Relaxed structures: P63/mmc BN(0001) on R-3 CrCl3(0001)

16 cells of BN(0001) on 3 of CrCl3(0001), with [2-1-10] along [10-10]; the film is strained by +3.0% and +3.0% in the plane and +0.4% along its normal. The learned potential PET-MAD placed the film on the substrate, for up to three pairs of terminations. DFT then relaxed up to 6 Å on each side of the interface, with the rest of the substrate held and the rest of the film rigid, and the same atoms of each slab alone.

The interface (96 B, 72 Cl, 24 Cr and 96 N atoms), relaxed in r2SCAN+rVV10:
288
Lattice="8.9273 5.1542 0 -8.9273 5.1542 0 0 0 53.76" pbc="T T F"
Cl -1.045 1.619 6.885
Cl -3.855 3.439 6.885
Cl 2.096 3.439 6.885
Cl -7.002 5.25 6.885
Cl -1.051 5.25 6.885
Cl 4.901 5.25 6.885
Cl -4.021 6.773 6.885
Cl 1.93 6.773 6.885
Cl -0.88 8.593 6.885
Cr 0 0 8.219
Cr -2.976 1.718 8.214
Cr 2.976 1.718 8.214
Cr -2.976 5.154 8.219
Cr 2.976 5.154 8.219
Cr 0 6.872 8.214
Cl 1.051 1.622 9.548
Cl -2.096 3.433 9.548
Cl 3.855 3.433 9.548
Cl -4.906 5.253 9.548
Cl 1.045 5.253 9.548
Cl 6.997 5.253 9.548
Cl -1.925 6.776 9.548
Cl 4.026 6.777 9.548
Cl 0.88 8.587 9.548
Cl -0.88 1.721 12.62
Cl -4.026 3.532 12.62
Cl 1.925 3.532 12.62
Cl -6.997 5.055 12.62
Cl -1.045 5.055 12.62
Cl 4.906 5.055 12.62
Cl -3.855 6.875 12.62
Cl 2.096 6.875 12.62
Cl -1.051 8.686 12.62
Cr 0 0 13.949
Cr -2.976 5.154 13.949
Cr 2.976 5.154 13.949
Cr -5.952 3.436 13.954
Cr 0 3.436 13.954
Cr 5.951 3.436 13.954
Cl 0.88 1.715 15.283
Cl -1.93 3.535 15.283
Cl 4.021 3.535 15.283
Cl -4.901 5.059 15.283
Cl 1.051 5.059 15.283
Cl 7.002 5.058 15.283
Cl -2.096 6.869 15.283
Cl 3.855 6.869 15.283
Cl 1.045 8.689 15.283
Cl -1.051 1.814 18.354
Cl -4.021 3.337 18.354
Cl 1.93 3.337 18.354
Cl -6.831 5.157 18.354
Cl -0.88 5.157 18.354
Cl 5.072 5.157 18.354
Cl -4.026 6.968 18.354
Cl 1.925 6.968 18.354
Cl -1.045 8.492 18.354
Cr -2.976 1.718 19.688
Cr 2.976 1.718 19.688
Cr -5.952 3.436 19.683
Cr 0 3.436 19.683
Cr 5.952 3.436 19.683
Cr 0 6.872 19.688
Cl 1.045 1.817 21.017
Cl -1.925 3.34 21.017
Cl 4.026 3.34 21.017
Cl -5.072 5.151 21.017
Cl 0.88 5.151 21.017
Cl 6.831 5.151 21.017
Cl -1.93 6.971 21.017
Cl 4.021 6.971 21.017
Cl 1.051 8.495 21.017
Cl -1.053 1.614 24.115
Cl -3.863 3.433 24.121
Cl 2.103 3.437 24.116
Cl -6.997 5.245 24.12
Cl 4.905 5.246 24.122
Cl -1.052 5.259 24.113
Cl -4.025 6.776 24.116
Cl 1.933 6.781 24.124
Cl -0.882 8.59 24.117
Cr -2.978 5.154 25.448
Cr -5.952 6.87 25.45
Cr -0.001 6.873 25.45
Cr 0 10.307 25.45
Cr 2.976 5.153 25.452
Cr 5.951 6.871 25.452
Cl 1.049 1.618 26.784
Cl -2.098 3.438 26.783
Cl 3.843 3.432 26.791
Cl -4.899 5.26 26.792
Cl 1.046 5.253 26.782
Cl 7.007 5.261 26.792
Cl -1.924 6.765 26.788
Cl 4.03 6.765 26.792
Cl 0.867 8.59 26.792
N -0.686 1.775 30.121
B 0.802 1.776 30.125
N -2.919 3.067 30.148
B -1.431 3.063 30.129
N 1.544 3.068 30.131
B 3.034 3.07 30.131
N -5.149 4.356 30.141
B -3.661 4.355 30.137
N -0.686 4.352 30.117
B 0.802 4.359 30.134
N 3.778 4.358 30.139
B 5.265 4.355 30.131
N -7.379 5.642 30.132
B -5.892 5.645 30.133
N -2.918 5.645 30.12
B -1.429 5.641 30.119
N 6.008 5.642 30.137
B 7.496 5.643 30.126
N -5.15 6.935 30.121
B -3.664 6.932 30.119
N -0.685 6.929 30.125
B 0.804 6.934 30.143
N -2.919 8.219 30.117
B -1.43 8.219 30.121
N -0.687 9.509 30.123
B 0.802 9.509 30.136
N 1.546 5.646 30.151
B 3.032 5.646 30.152
N 3.775 6.933 30.159
B 5.264 6.931 30.151
N 1.546 8.221 30.152
B 3.032 8.221 30.153
B -0.673 1.774 33.365
N 0.814 1.784 33.369
B -2.904 3.064 33.364
N -1.417 3.061 33.358
B 1.554 3.075 33.366
N 3.04 3.074 33.364
B -5.137 4.359 33.367
N -3.647 4.353 33.369
B -0.679 4.353 33.364
N 0.809 4.363 33.369
B 3.785 4.363 33.364
N 5.274 4.351 33.366
N -5.878 5.649 33.364
B -2.909 5.647 33.365
N -1.42 5.644 33.367
B 6.018 5.641 33.367
N 7.506 5.643 33.369
B -7.366 5.65 33.367
B 1.552 5.653 33.368
N 3.04 5.653 33.366
B -5.142 6.941 33.363
N -3.655 6.935 33.364
B -0.677 6.934 33.365
N 0.81 6.942 33.368
B 3.79 6.939 33.368
N 5.279 6.932 33.369
B -2.906 8.22 33.364
N -1.419 8.222 33.363
B 1.56 8.226 33.367
N 3.045 8.226 33.371
B -0.673 9.51 33.366
N 0.817 9.515 33.365
N -0.684 1.777 36.638
B 0.804 1.777 36.638
N -2.916 3.066 36.638
B -1.428 3.066 36.638
N 1.548 3.066 36.638
B 3.036 3.066 36.638
N -5.148 4.354 36.638
B -3.66 4.354 36.638
N -0.684 4.354 36.638
B 0.804 4.354 36.638
N 3.78 4.354 36.638
B 5.268 4.354 36.638
N -7.379 5.643 36.638
B -5.892 5.643 36.638
N -2.916 5.643 36.638
B -1.428 5.643 36.638
N 1.548 5.643 36.638
B 3.036 5.643 36.638
N 6.011 5.643 36.638
B 7.499 5.643 36.638
N -5.148 6.931 36.638
B -3.66 6.931 36.638
N -0.684 6.931 36.638
B 0.804 6.931 36.638
N 3.78 6.931 36.638
B 5.268 6.931 36.638
N -2.916 8.22 36.638
B -1.428 8.22 36.638
N 1.548 8.22 36.638
B 3.036 8.22 36.638
N -0.684 9.508 36.638
B 0.804 9.508 36.638
B -0.684 1.777 39.887
N 0.804 1.777 39.887
B -2.916 3.066 39.887
N -1.428 3.066 39.887
B 1.548 3.066 39.887
N 3.036 3.066 39.887
B -5.148 4.354 39.887
N -3.66 4.354 39.887
B -0.684 4.354 39.887
N 0.804 4.354 39.887
B 3.78 4.354 39.887
N 5.268 4.354 39.887
B -7.379 5.643 39.887
N -5.892 5.643 39.887
B -2.916 5.643 39.887
N -1.428 5.643 39.887
B 1.548 5.643 39.887
N 3.036 5.643 39.887
B 6.011 5.643 39.887
N 7.499 5.643 39.887
B -5.148 6.931 39.887
N -3.66 6.931 39.887
B -0.684 6.931 39.887
N 0.804 6.931 39.887
B 3.78 6.931 39.887
N 5.268 6.931 39.887
B -2.916 8.22 39.887
N -1.428 8.22 39.887
B 1.548 8.22 39.887
N 3.036 8.22 39.887
B -0.684 9.508 39.887
N 0.804 9.508 39.887
N -0.68 1.767 43.289
B 0.809 1.767 43.29
N -2.912 3.055 43.289
B -1.423 3.055 43.29
N 1.552 3.055 43.289
B 3.04 3.055 43.29
N -5.143 4.344 43.289
B -3.655 4.344 43.29
N -0.68 4.344 43.289
B 0.809 4.344 43.29
N 3.784 4.344 43.289
B 5.272 4.344 43.29
N -7.375 5.632 43.289
B -5.887 5.633 43.29
N -2.912 5.632 43.289
B -1.423 5.633 43.29
N 1.552 5.632 43.289
B 3.04 5.633 43.29
N 6.016 5.632 43.289
B 7.504 5.633 43.29
N -5.143 6.921 43.289
B -3.655 6.921 43.29
N -0.68 6.921 43.289
B 0.809 6.921 43.29
N 3.784 6.921 43.289
B 5.272 6.921 43.29
N -2.912 8.21 43.289
B -1.423 8.21 43.29
N 1.552 8.21 43.289
B 3.04 8.21 43.29
N -0.68 9.498 43.289
B 0.809 9.498 43.29
B -0.672 1.775 46.675
N 0.815 1.774 46.678
B -2.904 3.063 46.675
N -1.416 3.063 46.678
B 1.56 3.063 46.675
N 3.047 3.063 46.678
B -5.136 4.352 46.675
N -3.648 4.352 46.678
B -0.672 4.352 46.675
N 0.815 4.352 46.678
B 3.791 4.352 46.675
N 5.279 4.352 46.678
B -7.368 5.64 46.675
N -5.88 5.64 46.678
B -2.904 5.64 46.675
N -1.416 5.64 46.678
B 1.56 5.64 46.675
N 3.047 5.64 46.678
B 6.023 5.64 46.675
N 7.511 5.64 46.678
B -5.136 6.929 46.675
N -3.648 6.929 46.678
B -0.672 6.929 46.675
N 0.815 6.929 46.678
B 3.791 6.929 46.675
N 5.279 6.929 46.678
B -2.904 8.217 46.675
N -1.416 8.217 46.678
B 1.56 8.217 46.675
N 3.047 8.217 46.678
B -0.672 9.506 46.675
N 0.815 9.506 46.678

The strained slab of P63/mmc BN(0001) alone (96 B and 96 N atoms), relaxed in r2SCAN+rVV10:
192
Lattice="8.9273 5.1542 0 -8.9273 5.1542 0 0 0 30.24" pbc="T T F"
N -0.668 1.767 6.7
B 0.821 1.767 6.7
N -2.9 3.056 6.7
B -1.411 3.055 6.7
N 1.564 3.056 6.7
B 3.053 3.055 6.7
N -5.132 4.344 6.7
B -3.643 4.344 6.7
N -0.668 4.344 6.7
B 0.821 4.344 6.7
N 3.795 4.344 6.7
B 5.284 4.344 6.7
N -7.364 5.633 6.7
B -5.875 5.632 6.7
N -2.9 5.633 6.7
B -1.411 5.633 6.7
N 1.564 5.633 6.7
B 3.053 5.633 6.7
N 6.027 5.633 6.7
B 7.516 5.633 6.7
N -5.132 6.921 6.7
B -3.643 6.921 6.7
N -0.668 6.921 6.7
B 0.821 6.921 6.7
N 3.796 6.921 6.7
B 5.284 6.921 6.7
N -2.9 8.21 6.7
B -1.411 8.21 6.7
N 1.564 8.21 6.7
B 3.052 8.21 6.7
N -0.668 9.498 6.7
B 0.821 9.498 6.7
B -0.676 1.776 10.093
N 0.811 1.776 10.093
B -2.908 3.065 10.093
N -1.421 3.065 10.093
B 1.555 3.065 10.093
N 3.043 3.065 10.093
B -5.14 4.354 10.093
N -3.652 4.353 10.093
B -0.677 4.354 10.093
N 0.811 4.353 10.093
B 3.787 4.354 10.093
N 5.275 4.353 10.093
B -7.372 5.642 10.093
N -5.884 5.642 10.093
B -2.908 5.642 10.093
N -1.421 5.642 10.093
B 1.555 5.642 10.093
N 3.043 5.642 10.093
B 6.019 5.642 10.093
N 7.506 5.642 10.093
B -5.14 6.931 10.093
N -3.652 6.931 10.093
B -0.677 6.931 10.093
N 0.811 6.93 10.093
B 3.787 6.931 10.093
N 5.275 6.93 10.093
B -2.908 8.219 10.093
N -1.421 8.219 10.093
B 1.555 8.219 10.093
N 3.043 8.219 10.093
B -0.677 9.508 10.093
N 0.811 9.507 10.093
N -0.681 1.777 13.499
B 0.807 1.777 13.499
N -2.913 3.065 13.499
B -1.425 3.065 13.499
N 1.551 3.065 13.499
B 3.039 3.065 13.499
N -5.144 4.354 13.499
B -3.656 4.354 13.499
N -0.681 4.354 13.499
B 0.807 4.354 13.499
N 3.783 4.354 13.499
B 5.271 4.354 13.499
N -7.376 5.642 13.499
B -5.888 5.642 13.499
N -2.912 5.642 13.499
B -1.425 5.642 13.499
N 1.551 5.642 13.499
B 3.039 5.642 13.499
N 6.015 5.642 13.499
B 7.503 5.642 13.499
N -5.144 6.931 13.499
B -3.656 6.931 13.499
N -0.681 6.931 13.499
B 0.807 6.931 13.499
N 3.783 6.931 13.499
B 5.271 6.931 13.499
N -2.912 8.219 13.499
B -1.425 8.219 13.499
N 1.551 8.219 13.499
B 3.039 8.219 13.499
N -0.681 9.508 13.499
B 0.807 9.508 13.499
B -0.681 1.777 16.748
N 0.807 1.777 16.748
B -2.913 3.065 16.748
N -1.425 3.065 16.748
B 1.551 3.065 16.748
N 3.039 3.065 16.748
B -5.144 4.354 16.748
N -3.656 4.354 16.748
B -0.681 4.354 16.748
N 0.807 4.354 16.748
B 3.783 4.354 16.748
N 5.271 4.354 16.748
B -7.376 5.642 16.748
N -5.888 5.642 16.748
B -2.912 5.642 16.748
N -1.425 5.642 16.748
B 1.551 5.642 16.748
N 3.039 5.642 16.748
B 6.015 5.642 16.748
N 7.503 5.642 16.748
B -5.144 6.931 16.748
N -3.656 6.931 16.748
B -0.681 6.931 16.748
N 0.807 6.931 16.748
B 3.783 6.931 16.748
N 5.271 6.931 16.748
B -2.912 8.219 16.748
N -1.425 8.219 16.748
B 1.551 8.219 16.748
N 3.039 8.219 16.748
B -0.681 9.508 16.748
N 0.807 9.508 16.748
N -0.676 1.766 20.151
B 0.812 1.766 20.151
N -2.908 3.055 20.151
B -1.42 3.055 20.151
N 1.555 3.055 20.151
B 3.044 3.055 20.151
N -5.14 4.343 20.151
B -3.652 4.343 20.151
N -0.676 4.343 20.151
B 0.812 4.343 20.151
N 3.787 4.343 20.151
B 5.276 4.343 20.151
N -7.372 5.632 20.151
B -5.884 5.632 20.151
N -2.908 5.632 20.151
B -1.42 5.632 20.151
N 1.555 5.632 20.151
B 3.044 5.632 20.151
N 6.019 5.632 20.151
B 7.507 5.632 20.151
N -5.14 6.92 20.151
B -3.652 6.92 20.151
N -0.676 6.92 20.151
B 0.812 6.92 20.151
N 3.787 6.92 20.151
B 5.276 6.92 20.151
N -2.908 8.209 20.151
B -1.42 8.209 20.151
N 1.555 8.209 20.151
B 3.044 8.209 20.151
N -0.676 9.497 20.151
B 0.812 9.498 20.151
B -0.669 1.774 23.536
N 0.819 1.774 23.54
B -2.901 3.063 23.536
N -1.413 3.062 23.54
B 1.563 3.063 23.536
N 3.05 3.062 23.54
B -5.133 4.351 23.536
N -3.645 4.351 23.54
B -0.669 4.351 23.536
N 0.819 4.351 23.54
B 3.795 4.351 23.536
N 5.282 4.351 23.54
B -7.364 5.64 23.536
N -5.877 5.639 23.54
B -2.901 5.64 23.536
N -1.413 5.639 23.54
B 1.563 5.64 23.536
N 3.05 5.639 23.54
B 6.026 5.64 23.536
N 7.514 5.639 23.54
B -5.133 6.928 23.536
N -3.645 6.928 23.54
B -0.669 6.928 23.536
N 0.819 6.928 23.54
B 3.795 6.928 23.536
N 5.282 6.928 23.54
B -2.901 8.217 23.536
N -1.413 8.217 23.54
B 1.563 8.217 23.536
N 3.05 8.217 23.54
B -0.669 9.505 23.536
N 0.819 9.505 23.54
